Relaxed crystal structures

Ba2ZnIn7 (P-4m2), relaxed in r2SCAN+rVV10:
{"group": "P-4m2", "cell": {"a": 4.881, "c": 11.962}, "sites": [["Ba", "2g", 0, 0.5, 0.2433], ["Zn", "1a", 0, 0, 0], ["In", "1b", 0.5, 0.5, 0], ["In", "1c", 0.5, 0.5, 0.5], ["In", "1d", 0, 0, 0.5], ["In", "2g", 0, 0.5, 0.6386], ["In", "2g", 0, 0.5, 0.8747]]}

Ba2ZnIn7 (P4mm), relaxed in r2SCAN+rVV10:
{"group": "P4mm", "cell": {"a": 4.825, "c": 12.073}, "sites": [["Ba", "1a", 0, 0, 0], ["Ba", "1b", 0.5, 0.5, 0.4944], ["In", "1b", 0.5, 0.5, 0.118], ["In", "2c", 0.5, 0, 0.2608], ["Zn", "1a", 0, 0, 0.3797], ["In", "1a", 0, 0, 0.5995], ["In", "2c", 0.5, 0, 0.7439], ["In", "1b", 0.5, 0.5, 0.8841]]}

Y3Cu2In3 (P-62m), relaxed in r2SCAN+rVV10:
{"group": "P-62m", "cell": {"a": 7.447, "c": 3.756}, "sites": [["Y", "3f", 0.4107, 0, 0], ["Cu", "2d", "1/3", "2/3", 0.5], ["In", "3g", 0.7588, 0, 0.5]]}
